Relaxed structures from a DFT study of one Cu atom on free-standing monolayer h-BN with a Stone-Wales defect

They can include metastable forms and reference structures, such as a clean host or a free molecule. Learned potentials proposed many of the starting structures, and made any amorphous part.

A slab (B36CuN36, net moment 1 μB), relaxed in r2SCAN+rVV10:
73
Lattice="14.9964 0 0 -7.4982 12.9873 0 0 0 14" pbc="T T F"
N 6.801 10.238 5.561
B 5.561 10.991 5.669
B 6.846 8.845 5.793
N 4.307 10.341 5.79
B 7.946 11.057 5.822
N 5.691 12.422 5.823
N 5.592 8.173 5.947
N 8.129 8.206 5.978
B 4.341 8.915 5.97
B 3.106 11.122 5.995
B 7.139 12.531 6.003
B 11.998 0.235 6.091
B 9.339 8.994 6.082
N -5.733 10.466 6.061
N 3.182 12.57 6.073
B 8.16 6.779 6.185
N 1.843 10.441 6.158
B 9.421 0.311 6.251
N 6.908 6.073 6.3
N 9.42 6.072 6.304
B 5.64 6.783 6.264
B 10.647 6.826 6.347
N -4.398 8.286 6.266
N 3.102 8.26 6.252
B 1.853 9.004 6.294
B 0.594 11.174 6.273
B -4.519 11.25 6.321
N 0.63 12.614 6.301
B 6.865 0.348 6.447
N 12.039 1.698 6.37
N 9.459 1.751 6.354
B 10.734 2.452 6.404
N 10.717 3.9 6.442
B 9.449 4.628 6.398
B -0.661 9.04 6.44
B -3.178 9.051 6.362
N -3.229 10.514 6.364
N -0.679 10.482 6.359
B -1.949 11.208 6.402
N 0.308 0.617 6.521
N 6.92 1.784 6.534
B 8.195 2.478 6.456
N 8.193 3.918 6.452
B 6.934 4.647 6.488
B 11.956 4.642 6.546
N -3.092 6.104 6.5
N -1.915 8.325 6.471
N 0.601 8.318 6.487
N -4.543 12.716 6.549
N -1.934 12.65 6.479
B 4.298 0.393 6.636
B 13.312 2.443 6.626
N 4.403 6.127 6.557
B -1.876 6.877 6.573
B 3.146 6.859 6.551
B 5.681 2.516 6.703
N -1.772 3.92 6.704
N 5.684 3.96 6.696
B 0.631 6.894 6.706
B 1.78 0.645 6.751
N 4.416 1.828 6.838
N -0.326 1.887 6.772
B 4.445 4.717 6.796
N -0.622 6.176 6.758
N 1.904 6.199 6.826
B -0.583 4.739 6.897
B 3.241 2.626 7.088
B 0.77 2.714 7.13
N 3.21 4.06 7.088
B 1.948 4.793 7.075
N 1.996 1.975 7.201
N 0.687 4.117 7.185
Cu 12.005 1.457 8.439

A slab (B36CuN36, net moment 1 μB), relaxed in r2SCAN+rVV10:
73
Lattice="14.9964 0 0 -7.4982 12.9873 0 0 0 14" pbc="T T F"
N 6.799 10.262 5.738
B 5.555 11.009 5.842
B 6.847 8.863 5.926
N 4.301 10.357 5.922
N 5.591 8.185 6.044
N 5.678 12.435 6.044
N 8.131 8.221 6.119
B 4.339 8.929 6.079
B 7.935 11.063 6.105
B 9.343 9.005 6.247
B 3.106 11.142 6.154
B 11.992 0.271 6.29
B 8.162 6.794 6.319
N -5.722 10.475 6.258
N 1.842 10.457 6.311
B 7.11 12.529 6.287
N 3.182 12.588 6.266
B 9.424 0.328 6.442
N 6.909 6.086 6.417
B 5.64 6.795 6.367
N -4.394 8.298 6.428
N 3.099 8.272 6.36
B 1.853 9.019 6.424
B 0.596 11.19 6.445
N 12.041 1.719 6.548
N 9.422 6.086 6.452
B 10.649 6.839 6.504
B -3.176 9.065 6.532
N -3.225 10.528 6.549
N -0.678 10.497 6.53
B -4.513 11.26 6.52
N 0.631 12.629 6.491
B 6.868 0.364 6.637
N 9.467 1.766 6.551
B 8.202 2.493 6.634
B 10.753 2.459 6.574
N 8.196 3.933 6.609
N 10.72 3.913 6.616
B 9.453 4.641 6.556
B 6.936 4.662 6.625
N -1.913 8.34 6.633
N 0.602 8.332 6.625
B -0.66 9.055 6.597
B -1.945 11.223 6.586
N 6.925 1.8 6.719
B 11.956 4.656 6.714
N -3.091 6.118 6.662
N 4.403 6.14 6.663
B -1.876 6.891 6.73
B 3.146 6.873 6.661
N -1.932 12.666 6.673
B 4.302 0.409 6.832
N 0.294 0.644 6.762
B 13.291 2.456 6.787
N 5.685 3.976 6.839
B 0.632 6.909 6.841
N -4.541 12.73 6.756
B 5.685 2.534 6.873
N -1.774 3.933 6.88
B 4.447 4.734 6.926
N -0.62 6.19 6.907
B 1.787 0.66 6.98
N 4.419 1.846 7.021
N -0.333 1.912 6.979
N 1.906 6.215 6.951
B -0.583 4.755 7.057
N 3.213 4.08 7.235
B 1.952 4.814 7.218
B 3.245 2.648 7.263
B 0.771 2.74 7.315
N 0.69 4.141 7.347
N 1.998 1.999 7.397
Cu 7.713 11.842 8.262

A slab (B36CuN36, net moment 1 μB), relaxed in r2SCAN+rVV10:
73
Lattice="14.9964 0 0 -7.4982 12.9873 0 0 0 14" pbc="T T F"
Cu -6.835 12.294 5.385
N 6.789 10.256 7.072
B 5.548 11.012 7.144
B 7.983 11.054 7.059
N 5.659 12.448 7.139
B 7.117 12.616 7.146
B 6.841 8.879 7.4
N 4.31 10.358 7.371
N -5.717 10.47 7.443
B 11.98 0.274 7.454
N 8.122 8.227 7.538
B 3.103 11.139 7.513
N 3.172 12.586 7.516
N 5.597 8.21 7.62
B 4.344 8.943 7.608
B 9.341 9.004 7.561
B 9.415 0.327 7.682
N 12.028 1.72 7.718
B 8.154 6.799 7.741
N -4.397 8.294 7.736
N 1.843 10.452 7.693
B -4.507 11.254 7.69
N 0.624 12.625 7.745
N 0.295 0.614 7.848
N 9.454 1.766 7.776
B 10.742 2.457 7.791
N 9.414 6.086 7.809
B 10.645 6.835 7.823
B -3.174 9.056 7.805
N -3.223 10.519 7.778
N -0.679 10.488 7.828
B -1.947 11.216 7.827
B 0.592 11.185 7.753
B 6.859 0.36 7.867
B 8.191 2.49 7.896
N 8.186 3.931 7.93
N 10.71 3.909 7.876
B 9.444 4.638 7.871
N 6.905 6.093 7.885
B 5.641 6.809 7.888
N -1.914 8.33 7.932
N 3.104 8.281 7.873
B -0.662 9.046 7.924
B 1.853 9.019 7.858
N -4.545 12.724 7.894
N -1.938 12.659 7.881
B 4.293 0.402 8.014
N 6.913 1.796 7.964
B 13.283 2.439 7.98
B 11.949 4.646 7.976
B 6.929 4.659 8.008
N -3.095 6.11 7.951
B -1.879 6.879 8.031
N 0.598 8.325 8.013
B 1.768 0.644 8.093
B 5.673 2.524 8.142
N -1.782 3.916 8.119
N 4.401 6.142 8.146
B 3.142 6.872 8.134
N 4.405 1.832 8.241
N -0.354 1.869 8.178
N 5.676 3.967 8.191
N -0.628 6.173 8.222
B 0.624 6.896 8.21
B -0.595 4.731 8.331
B 4.436 4.72 8.311
N 1.894 6.199 8.348
B 3.223 2.617 8.501
B 0.746 2.694 8.536
N 3.195 4.05 8.55
B 1.933 4.782 8.544
N 1.977 1.96 8.586
N 0.671 4.099 8.615

A slab (B36CuN36, net moment 1 μB), relaxed in r2SCAN+rVV10:
73
Lattice="14.9964 0 0 -7.4982 12.9873 0 0 0 14" pbc="T T F"
Cu -0.626 1.804 5.908
B 14.371 0.342 8.038
N -0.626 1.804 8.001
B 0.64 2.535 8.037
B 13.105 2.535 8.034
B 1.876 0.359 8.073
B 4.374 0.361 8.084
B 6.872 0.361 8.086
B 9.371 0.361 8.083
B 11.868 0.359 8.071
N 1.877 1.804 8.072
N 4.374 1.804 8.082
N 6.872 1.804 8.083
N 9.37 1.804 8.08
N 11.867 1.804 8.068
B 3.128 2.527 8.076
B 5.624 2.526 8.081
B 8.121 2.526 8.082
B 10.617 2.527 8.073
N -1.877 3.972 8.069
N 0.625 3.972 8.073
N 3.124 3.969 8.078
N 5.623 3.969 8.081
N 8.122 3.969 8.084
N 10.62 3.969 8.076
B -0.626 4.694 8.072
B 1.877 4.694 8.079
B 4.374 4.691 8.08
B 6.872 4.691 8.082
B 9.37 4.691 8.08
B 11.868 4.694 8.075
N -3.126 6.135 8.083
N -0.626 6.134 8.085
N 1.874 6.135 8.088
N 4.373 6.134 8.085
N 6.872 6.133 8.082
N 9.371 6.134 8.082
B -1.876 6.856 8.085
B 0.624 6.856 8.087
B 3.124 6.856 8.088
B 5.623 6.855 8.084
B 8.122 6.855 8.082
B 10.62 6.856 8.083
N -4.375 8.298 8.088
N -1.876 8.298 8.091
N 0.624 8.298 8.089
N 3.123 8.298 8.091
N 5.623 8.297 8.087
N 8.122 8.297 8.084
B -3.125 9.019 8.09
B -0.626 9.02 8.09
B 1.874 9.019 8.09
B 4.373 9.018 8.089
B 6.872 9.018 8.084
B 9.372 9.018 8.086
N -5.624 10.461 8.088
N -3.125 10.462 8.092
N -0.626 10.462 8.091
N 1.873 10.462 8.09
N 4.372 10.461 8.089
N 6.872 10.461 8.082
B -4.375 11.183 8.087
B -1.876 11.184 8.091
B 0.624 11.184 8.089
B 3.123 11.183 8.087
B 5.621 11.179 8.081
B 8.123 11.179 8.081
N -6.872 12.624 8.074
N -4.375 12.627 8.085
N -1.876 12.627 8.089
N 0.624 12.627 8.088
N 3.123 12.627 8.083
N 5.62 12.624 8.074

A slab (B36CuN36, net moment 1 μB), relaxed in r2SCAN+rVV10:
73
Lattice="14.9964 0 0 -7.4982 12.9873 0 0 0 14" pbc="T T F"
B 1.878 0.362 5.935
B 4.373 0.361 5.924
B 6.871 0.361 5.919
B 9.367 0.362 5.925
N -0.625 1.807 5.935
N 1.874 1.804 5.933
N 4.373 1.804 5.924
N 6.871 1.804 5.917
N 9.37 1.804 5.918
N 11.869 1.807 5.927
B 0.627 2.529 5.931
B 3.124 2.526 5.928
B 5.622 2.526 5.92
B 8.12 2.526 5.915
B 10.617 2.529 5.917
B 13.12 2.529 5.929
N -1.876 3.969 5.913
N 0.624 3.969 5.921
N 3.123 3.968 5.924
N 5.622 3.968 5.918
N 8.121 3.969 5.909
N 10.62 3.97 5.905
B -0.626 4.691 5.915
B 1.874 4.69 5.922
B 4.373 4.689 5.922
B 6.871 4.69 5.914
B 9.37 4.691 5.905
B 11.87 4.691 5.907
N -3.126 6.133 5.901
N -0.626 6.133 5.909
N 1.873 6.133 5.919
N 4.372 6.132 5.922
N 6.872 6.132 5.914
N 9.371 6.133 5.903
B -1.876 6.854 5.905
B 0.623 6.854 5.915
B 3.123 6.853 5.923
B 5.622 6.853 5.922
B 8.122 6.853 5.911
B 10.621 6.854 5.903
N -4.375 8.297 5.906
N -1.876 8.297 5.906
N 0.623 8.297 5.915
N 3.122 8.296 5.925
N 5.622 8.296 5.929
N 8.122 8.296 5.916
B -3.126 9.019 5.909
B -0.627 9.019 5.912
B 1.872 9.018 5.923
B 4.371 9.014 5.933
B 6.873 9.014 5.929
B 9.372 9.018 5.916
N -5.625 10.462 5.924
N -3.126 10.462 5.914
N -0.627 10.462 5.915
N 1.872 10.462 5.926
N 4.37 10.459 5.94
N 6.874 10.459 5.939
B -4.375 11.183 5.922
B -1.876 11.183 5.916
B 0.622 11.183 5.921
B 3.12 11.182 5.938
B 8.124 11.182 5.939
N -6.871 12.626 5.941
N -4.374 12.626 5.926
N -1.876 12.626 5.919
N 0.622 12.626 5.919
N 3.119 12.626 5.934
B 11.854 0.37 5.966
B 14.386 0.37 5.973
B 5.622 11.165 5.973
N 5.622 12.627 6.004
Cu 5.63 12.635 8.099

A slab (B36CuN36, net moment 1 μB), relaxed in r2SCAN+rVV10:
73
Lattice="14.9964 0 0 -7.4982 12.9873 0 0 0 14" pbc="T T F"
N 1.264 0.274 5.728
B -6.714 12.069 5.895
Cu 14.375 0.415 6.469
B 2.1 0.608 6.895
B 8.058 10.841 6.97
N 5.46 12.544 7.208
N -0.628 1.975 7.431
N 6.798 10.356 7.412
N -4.364 12.671 7.366
N 1.905 1.897 7.511
N -5.654 10.412 7.468
B 5.545 11.14 7.459
B -4.408 11.207 7.5
B 11.822 0.344 7.581
B 0.627 2.601 7.621
B 4.359 0.382 7.746
N 11.853 1.802 7.714
B 13.105 2.556 7.709
B 9.343 9 7.846
N 4.328 10.442 7.826
N -3.18 10.489 7.795
N 3.078 12.624 7.829
N 4.359 1.822 7.902
B 10.614 2.519 7.918
B 3.119 2.569 7.885
B 6.821 8.979 7.86
B -1.917 11.199 7.901
B 3.084 11.183 7.897
N -1.908 12.64 7.907
B 6.843 0.371 8.004
B 9.341 0.364 7.951
N 9.353 1.807 7.981
N -1.903 3.991 7.96
N 0.613 4.009 7.971
N 10.603 3.967 8.033
B -0.651 4.709 8.032
B 11.846 4.699 8.043
N -4.408 8.307 8.003
N 8.09 8.291 7.964
B -3.166 9.043 7.954
B 4.333 9.018 8.037
N -0.672 10.477 8.019
N 1.835 10.47 8.043
B 0.585 11.193 8.028
N 0.59 12.634 8.012
N 6.852 1.811 8.061
B 5.604 2.534 8.068
B 8.107 2.528 8.073
N 3.104 3.988 8.139
N 8.103 3.97 8.142
B 1.853 4.715 8.125
B 9.355 4.687 8.116
N -3.155 6.146 8.11
N 9.348 6.135 8.135
N -0.659 6.153 8.145
B -1.91 6.873 8.115
B 8.097 6.851 8.122
B 10.593 6.861 8.096
N -1.919 8.322 8.07
N 5.585 8.291 8.091
B -0.666 9.036 8.082
B 1.836 9.031 8.13
N 5.601 3.973 8.192
B 4.352 4.699 8.222
B 6.853 4.691 8.198
N 6.848 6.136 8.21
N 1.844 6.153 8.23
B 0.59 6.872 8.186
B 3.094 6.867 8.242
B 5.594 6.854 8.212
N 0.584 8.315 8.161
N 3.088 8.308 8.176
N 4.345 6.141 8.272

A slab (B36CuN36, net moment 1 μB), relaxed in r2SCAN+rVV10:
73
Lattice="14.9964 0 0 -7.4982 12.9873 0 0 0 14" pbc="T T F"
Cu -1.431 3.796 5.7
N 6.793 10.244 6.659
B 5.553 11.002 6.772
B 6.839 8.853 6.899
N 4.301 10.348 6.906
B 7.939 11.065 6.904
N 5.683 12.431 6.922
N 5.586 8.182 7.068
N 8.122 8.213 7.08
B 4.335 8.925 7.092
N -5.739 10.475 7.148
B 3.102 11.133 7.11
B 7.131 12.54 7.085
B 11.99 0.259 7.182
B 9.332 9.003 7.175
N 3.177 12.579 7.186
B 8.153 6.787 7.289
N 1.839 10.449 7.278
B 9.419 0.32 7.359
N 12.031 1.706 7.444
N 6.902 6.081 7.416
N 9.414 6.08 7.403
B 5.634 6.792 7.385
B 10.638 6.838 7.44
N -4.405 8.295 7.36
N 3.097 8.269 7.381
B 1.849 9.014 7.416
B 0.589 11.183 7.385
B -4.525 11.258 7.411
N 0.625 12.622 7.413
N 9.46 1.759 7.467
B 10.746 2.448 7.484
N 10.711 3.905 7.539
B 9.443 4.634 7.497
B -3.184 9.06 7.457
N -3.235 10.522 7.459
N -0.685 10.49 7.468
B -1.954 11.217 7.502
B 6.86 0.356 7.553
N 0.302 0.616 7.624
N 6.917 1.792 7.646
B 13.299 2.422 7.646
B 8.194 2.484 7.565
N 8.188 3.926 7.561
B 6.928 4.654 7.601
B 11.936 4.658 7.618
N -3.1 6.116 7.595
N -1.921 8.334 7.576
N 0.596 8.328 7.609
B -0.666 9.049 7.55
N -4.549 12.724 7.644
N -1.94 12.658 7.581
B 4.292 0.401 7.735
N 4.398 6.136 7.684
B -1.882 6.888 7.675
B 3.141 6.868 7.677
B 1.773 0.65 7.845
B 5.677 2.523 7.813
N -1.774 3.927 7.765
N 5.679 3.967 7.813
B 0.627 6.905 7.824
N 4.409 1.835 7.942
N -0.342 1.88 7.894
B 4.44 4.724 7.915
N -0.627 6.187 7.873
N 1.898 6.207 7.95
B -0.574 4.753 7.986
B 3.232 2.631 8.191
B 0.757 2.714 8.236
N 3.204 4.065 8.203
B 1.944 4.798 8.188
N 1.986 1.98 8.3
N 0.68 4.12 8.295

A slab (B36CuN36, net moment 1 μB), relaxed in r2SCAN+rVV10:
73
Lattice="14.9964 0 0 -7.4982 12.9873 0 0 0 14" pbc="T T F"
N 1.977 1.967 5.415
N 0.671 4.106 5.387
B 3.223 2.624 5.5
B 0.746 2.701 5.465
N 3.195 4.057 5.453
B 1.933 4.789 5.459
B -0.595 4.738 5.671
B 4.436 4.727 5.692
N 1.894 6.205 5.656
N 4.404 1.839 5.759
N -0.354 1.876 5.822
N 5.676 3.973 5.812
N -0.628 6.18 5.78
B 0.623 6.902 5.793
B 1.768 0.651 5.907
B 5.673 2.531 5.859
N -1.782 3.923 5.882
N 4.4 6.148 5.859
B 3.142 6.879 5.87
B 4.293 0.408 5.986
N 6.913 1.802 6.036
B 13.283 2.445 6.02
B 6.929 4.666 5.994
B 11.949 4.652 6.025
N -3.096 6.116 6.05
B -1.879 6.886 5.97
N 0.598 8.332 5.989
B 6.859 0.367 6.132
B 8.191 2.496 6.105
N 8.186 3.938 6.072
N 10.71 3.915 6.125
B 9.444 4.645 6.131
N 6.905 6.1 6.119
B 5.64 6.815 6.116
N -1.915 8.336 6.069
N 3.103 8.287 6.131
B 1.852 9.025 6.144
B -0.662 9.053 6.077
N -4.545 12.73 6.105
N -1.938 12.666 6.118
N 0.295 0.621 6.152
N 9.454 1.773 6.224
B 10.742 2.463 6.209
N 9.414 6.093 6.193
B 10.644 6.842 6.178
B -3.175 9.063 6.194
N -3.224 10.526 6.22
N -0.68 10.495 6.172
B -1.947 11.222 6.172
B 0.592 11.191 6.247
B 9.414 0.333 6.317
N 12.028 1.726 6.282
B 8.154 6.806 6.261
N -4.397 8.301 6.264
N 1.843 10.459 6.308
B -4.507 11.261 6.308
N 0.624 12.632 6.254
N 5.596 8.217 6.384
B 4.343 8.95 6.395
B 9.341 9.011 6.439
B 11.98 0.281 6.546
N 8.122 8.234 6.463
B 3.102 11.146 6.488
N 3.172 12.593 6.484
B 6.841 8.886 6.602
N 4.309 10.364 6.631
N -5.717 10.477 6.556
N 6.789 10.263 6.929
B 5.548 11.018 6.857
B 7.983 11.061 6.941
N 5.659 12.455 6.861
B 7.117 12.623 6.853
Cu -6.834 12.302 8.613

A slab (B36CuN36, net moment 1 μB), relaxed in r2SCAN+rVV10:
73
Lattice="14.9964 0 0 -7.4982 12.9873 0 0 0 14" pbc="T T F"
Cu 6.55 12.89 5.327
N 6.766 10.259 7.052
B 5.526 11.007 7.131
B 7.927 11.084 7.228
N 5.646 12.458 7.196
B 6.814 8.869 7.306
N 4.278 10.362 7.302
B 7.15 12.582 7.337
B 11.948 0.285 7.524
N 5.562 8.199 7.479
N 8.095 8.226 7.471
B 4.311 8.937 7.495
B 9.308 9.014 7.546
N -5.759 10.486 7.496
B 3.073 11.144 7.485
N 3.147 12.592 7.544
B 9.386 0.332 7.723
B 8.127 6.798 7.676
N -4.43 8.302 7.729
N 1.813 10.459 7.653
N 12.004 1.72 7.801
N 9.429 1.769 7.828
B 10.716 2.461 7.848
N 6.876 6.092 7.801
N 9.387 6.089 7.781
B 5.608 6.803 7.775
B 10.615 6.842 7.811
N 3.071 8.28 7.766
B 1.821 9.022 7.79
B -3.209 9.066 7.82
N -3.26 10.528 7.826
N -0.711 10.497 7.836
B 0.561 11.191 7.755
B -4.548 11.266 7.775
N 0.596 12.631 7.781
B 6.83 0.364 7.921
B 8.164 2.494 7.929
N 8.159 3.935 7.929
N 10.684 3.913 7.908
B 9.418 4.642 7.87
N -1.947 8.339 7.932
B -0.694 9.054 7.911
B -1.981 11.223 7.872
N 0.266 0.603 8.047
N 6.888 1.8 8.01
B 6.9 4.663 7.972
B 11.923 4.653 8.002
N -3.125 6.117 7.957
B -1.909 6.888 8.029
B 3.112 6.874 8.043
N 0.569 8.332 7.966
N -4.577 12.727 8.027
N -1.968 12.665 7.952
B 4.262 0.406 8.107
B 13.264 2.444 8.059
N 4.37 6.144 8.052
B 1.74 0.649 8.243
B 5.646 2.531 8.174
N -1.808 3.925 8.16
N 5.649 3.975 8.172
N -0.656 6.184 8.212
B 0.596 6.905 8.17
N 4.38 1.841 8.306
N -0.378 1.88 8.284
B -0.62 4.745 8.346
B 4.409 4.73 8.27
N 1.868 6.21 8.292
B 3.201 2.636 8.548
N 3.172 4.07 8.543
B 1.91 4.8 8.527
B 0.725 2.717 8.601
N 0.649 4.122 8.631
N 1.957 1.985 8.673

A slab (B36CuN36, net moment 1 μB), relaxed in r2SCAN+rVV10:
73
Lattice="14.9964 0 0 -7.4982 12.9873 0 0 0 14" pbc="T T F"
B 4.373 0.37 5.929
B 6.869 0.369 5.928
B 9.366 0.369 5.926
B 11.862 0.37 5.926
N -0.632 1.815 5.92
N 1.871 1.815 5.92
N 4.369 1.812 5.924
N 6.868 1.811 5.927
N 9.367 1.811 5.927
N 11.866 1.812 5.923
B 0.619 2.536 5.919
B 3.122 2.536 5.918
B 5.619 2.534 5.926
B 8.117 2.533 5.929
B 10.615 2.534 5.926
B 13.113 2.536 5.919
N -1.881 3.977 5.914
N 0.619 3.977 5.907
N 3.119 3.977 5.91
N 5.618 3.976 5.924
N 8.117 3.976 5.93
N 10.616 3.976 5.925
B -0.631 4.698 5.912
B 1.87 4.699 5.909
B 4.369 4.698 5.919
B 6.868 4.697 5.93
B 9.367 4.697 5.93
B 11.866 4.698 5.921
N -3.13 6.141 5.924
N -0.631 6.141 5.913
N 1.869 6.141 5.91
N 4.368 6.141 5.92
N 6.868 6.14 5.932
N 9.367 6.14 5.932
B -1.88 6.862 5.922
B 0.619 6.862 5.914
B 3.119 6.862 5.917
B 5.618 6.861 5.928
B 8.118 6.86 5.935
B 10.617 6.861 5.931
N -4.379 8.304 5.934
N -1.88 8.305 5.927
N 0.619 8.305 5.919
N 3.118 8.305 5.921
N 5.617 8.304 5.929
N 8.118 8.304 5.938
B -3.129 9.025 5.933
B -0.63 9.026 5.926
B 1.869 9.026 5.922
B 4.368 9.026 5.927
B 6.867 9.022 5.937
B 9.368 9.022 5.939
N -5.627 10.466 5.94
N -3.129 10.469 5.934
N -0.63 10.469 5.928
N 1.869 10.469 5.924
N 4.368 10.469 5.929
N 6.866 10.466 5.938
B -4.377 11.189 5.94
B -1.879 11.191 5.931
B 0.619 11.191 5.927
B 3.117 11.191 5.927
B 5.615 11.189 5.936
N -4.376 12.634 5.933
N -1.879 12.634 5.928
N 0.619 12.634 5.927
N 3.117 12.634 5.924
N 5.614 12.634 5.93
B 1.885 0.378 5.961
B 14.35 0.378 5.96
B 8.118 11.173 5.971
N -6.879 12.634 5.998
Cu -6.874 12.637 8.093

A slab (B36CuN36, net moment 1 μB), relaxed in r2SCAN+rVV10:
73
Lattice="14.9964 0 0 -7.4982 12.9873 0 0 0 14" pbc="T T F"
N 6.797 10.222 5.363
B 5.556 10.976 5.483
B 6.841 8.824 5.572
N 4.304 10.322 5.586
B 7.942 11.036 5.632
N 5.586 8.149 5.704
B 4.335 8.892 5.735
N 5.687 12.404 5.664
N 8.123 8.183 5.757
B 3.102 11.102 5.8
B 7.13 12.506 5.841
B 11.989 0.231 5.914
B 9.333 8.97 5.877
N -5.738 10.443 5.87
N 1.838 10.416 5.948
N 3.179 12.548 5.897
N 6.901 6.045 6.05
B 5.632 6.755 6.005
B 8.153 6.754 5.954
N 3.094 8.231 5.996
B 9.418 0.287 6.066
N 9.412 6.047 6.083
B 10.639 6.801 6.133
N -4.405 8.261 6.059
B 1.847 8.977 6.056
B 0.59 11.148 6.075
B -4.524 11.223 6.14
N 0.626 12.587 6.117
N 9.456 1.726 6.164
N 12.024 1.679 6.163
B 10.738 2.42 6.193
B 8.192 2.451 6.249
N 8.186 3.893 6.228
N 10.709 3.873 6.24
B 6.927 4.62 6.246
B 9.443 4.601 6.181
N 0.594 8.288 6.244
B -3.185 9.025 6.158
B -0.668 9.012 6.219
N -3.235 10.488 6.174
N -0.685 10.455 6.156
B -1.953 11.181 6.212
B 6.861 0.321 6.258
N 6.916 1.758 6.333
B 11.943 4.617 6.339
N -3.102 6.079 6.286
N 4.393 6.095 6.282
B 3.137 6.827 6.279
N -1.921 8.297 6.254
N -1.938 12.623 6.296
N 0.31 0.569 6.395
B -1.884 6.848 6.35
N -4.547 12.689 6.383
B 4.296 0.366 6.455
B 13.256 2.414 6.475
B 5.676 2.491 6.486
N -1.785 3.894 6.505
N 5.676 3.933 6.452
B 4.436 4.689 6.538
N -0.628 6.143 6.52
B 0.623 6.862 6.452
B 1.783 0.614 6.606
N 4.411 1.803 6.638
N 1.896 6.165 6.554
N -0.354 1.827 6.722
B -0.592 4.709 6.678
N 3.203 4.033 6.846
B 1.942 4.764 6.827
B 3.238 2.601 6.889
B 0.768 2.685 7.009
N 0.681 4.088 6.968
N 1.996 1.949 7.05
Cu 13.896 1.775 8.637

A slab (B36CuN36, net moment 1 μB), relaxed in r2SCAN+rVV10:
73
Lattice="14.9964 0 0 -7.4982 12.9873 0 0 0 14" pbc="T T F"
B 1.876 0.355 5.923
B 4.374 0.356 5.918
B 6.872 0.356 5.915
B 9.37 0.356 5.912
B 11.868 0.355 5.917
N 1.877 1.799 5.929
N 4.374 1.8 5.921
N 6.872 1.8 5.917
N 9.37 1.8 5.912
N 11.867 1.799 5.921
B 3.128 2.522 5.932
B 5.623 2.521 5.925
B 8.121 2.521 5.919
B 10.617 2.522 5.921
N -1.877 3.967 5.94
N 0.625 3.967 5.946
N 3.124 3.965 5.941
N 5.623 3.964 5.933
N 8.121 3.964 5.927
N 10.62 3.965 5.929
B -0.626 4.689 5.949
B 1.877 4.689 5.947
B 4.374 4.686 5.941
B 6.872 4.686 5.933
B 9.37 4.686 5.931
B 11.867 4.689 5.938
N -3.126 6.13 5.939
N -0.626 6.129 5.948
N 1.874 6.13 5.947
N 4.373 6.129 5.942
N 6.872 6.128 5.936
N 9.371 6.129 5.934
B 5.623 6.85 5.938
B 8.121 6.85 5.933
B -1.876 6.851 5.944
B 0.624 6.851 5.948
B 3.124 6.851 5.944
B 10.62 6.851 5.936
N -4.375 8.293 5.931
N -1.876 8.293 5.939
N 0.624 8.293 5.941
N 3.123 8.293 5.936
N 5.622 8.293 5.93
N 8.122 8.293 5.927
B -3.126 9.015 5.932
B -0.626 9.015 5.937
B 1.873 9.015 5.934
B 4.372 9.013 5.928
B 6.872 9.013 5.925
B 9.372 9.013 5.925
N -5.624 10.456 5.915
N -3.126 10.458 5.922
N -0.626 10.458 5.926
N 1.873 10.457 5.922
N 4.372 10.456 5.915
N 6.872 10.456 5.916
B -4.375 11.178 5.918
B -1.876 11.179 5.922
B 0.623 11.179 5.921
B 3.122 11.178 5.916
B 5.621 11.174 5.915
B 8.123 11.174 5.915
N -6.873 12.619 5.916
N -4.375 12.622 5.915
N -1.876 12.622 5.915
N 0.623 12.622 5.913
N 3.122 12.622 5.909
N 5.62 12.619 5.914
B 14.37 0.338 5.951
N -0.626 1.799 5.993
B 0.64 2.53 5.968
B 13.104 2.53 5.962
Cu -0.627 1.778 8.091

A slab (B36CuN36, net moment 1 μB), relaxed in r2SCAN+rVV10:
73
Lattice="14.9964 0 0 -7.4982 12.9873 0 0 0 14" pbc="T T F"
Cu 13.882 1.815 5.374
N 1.984 1.998 6.948
B 0.757 2.734 6.989
N 0.67 4.137 7.018
B 3.227 2.651 7.098
N 3.193 4.083 7.127
B 1.932 4.815 7.146
N -0.363 1.879 7.289
B -0.602 4.76 7.31
B 1.773 0.666 7.402
N 4.401 1.854 7.352
B 4.427 4.741 7.426
N 1.886 6.218 7.409
B 4.286 0.418 7.543
B 5.667 2.542 7.496
B 13.247 2.466 7.529
N -1.795 3.946 7.492
N 5.667 3.985 7.518
N -0.638 6.195 7.462
B 0.613 6.915 7.518
N 0.301 0.623 7.622
B -1.893 6.9 7.637
N -4.556 12.741 7.623
B 6.852 0.374 7.736
N 6.906 1.81 7.656
B 8.182 2.503 7.739
B 6.917 4.672 7.724
B 11.934 4.669 7.655
N -3.111 6.131 7.705
N 4.385 6.149 7.671
B 3.128 6.881 7.676
N -1.931 8.349 7.733
N 0.585 8.341 7.726
N -1.948 12.675 7.702
N 12.014 1.732 7.841
N 9.445 1.778 7.831
B 10.728 2.472 7.805
N 8.176 3.945 7.752
N 10.699 3.925 7.753
B 9.433 4.653 7.803
B -3.194 9.077 7.835
B -0.677 9.064 7.762
N -3.244 10.54 7.824
N -0.694 10.507 7.831
B -1.963 11.233 7.783
B 9.408 0.339 7.929
N 6.891 6.099 7.913
N 9.403 6.099 7.899
B 10.629 6.853 7.855
N -4.414 8.313 7.932
B 1.838 9.03 7.911
B 0.58 11.2 7.911
B -4.533 11.275 7.863
N 0.616 12.639 7.877
B 5.623 6.808 7.952
B 8.143 6.806 8.02
N 3.085 8.285 7.96
N 1.829 10.468 8.029
B 11.979 0.283 8.089
B 9.323 9.022 8.114
N -5.747 10.495 8.131
N 3.168 12.6 8.098
N 8.113 8.234 8.222
B 4.326 8.944 8.228
B 3.093 11.154 8.183
B 7.12 12.558 8.172
N 5.576 8.202 8.256
N 5.676 12.456 8.341
B 6.831 8.875 8.403
N 4.294 10.372 8.391
B 7.933 11.086 8.371
B 5.545 11.026 8.507
N 6.786 10.27 8.626
